Relaxed structures from a DFT study of these cases:
- solid Si3NH9 (SMILES [SiH3]N([SiH3])[SiH3]); molecular crystal, 2 formula units per primitive cell
- gaseous Si3NH9 (SMILES [SiH3]N([SiH3])[SiH3]); 2 formula units per primitive cell

They can include metastable forms, forms that only their symmetry keeps from distorting, and reference structures, such as a clean host or a free molecule. Many lattices were held, and may come from another functional.

The crystal (Si3NH9), relaxed in rev-vdW-DF2 with the lattice free:
{"group": "P-1", "cell": {"a": 6.772, "b": 6.834, "c": 7.879, "alpha": 95.29, "beta": 98.45, "gamma": 119.26}, "sites": [["H", "2i", 0.0507, 0.3502, 0.6869], ["H", "2i", 0.087, 0.3146, 0.0353], ["H", "2i", 0.097, 0.3266, 0.3442], ["H", "2i", 0.2016, 0.0776, 0.1875], ["H", "2i", 0.2613, 0.0753, 0.535], ["H", "2i", 0.2766, 0.0792, 0.8443], ["H", "2i", 0.3034, 0.7071, 0.5964], ["H", "2i", 0.3087, 0.7015, 0.9031], ["H", "2i", 0.3727, 0.8154, 0.2652], ["N", "2i", 0.4933, 0.4851, 0.7476], ["Si", "2i", 0.2134, 0.3028, 0.2027], ["Si", "2i", 0.2831, 0.5644, 0.7335], ["Si", "2i", 0.4107, 0.1966, 0.7136]]}
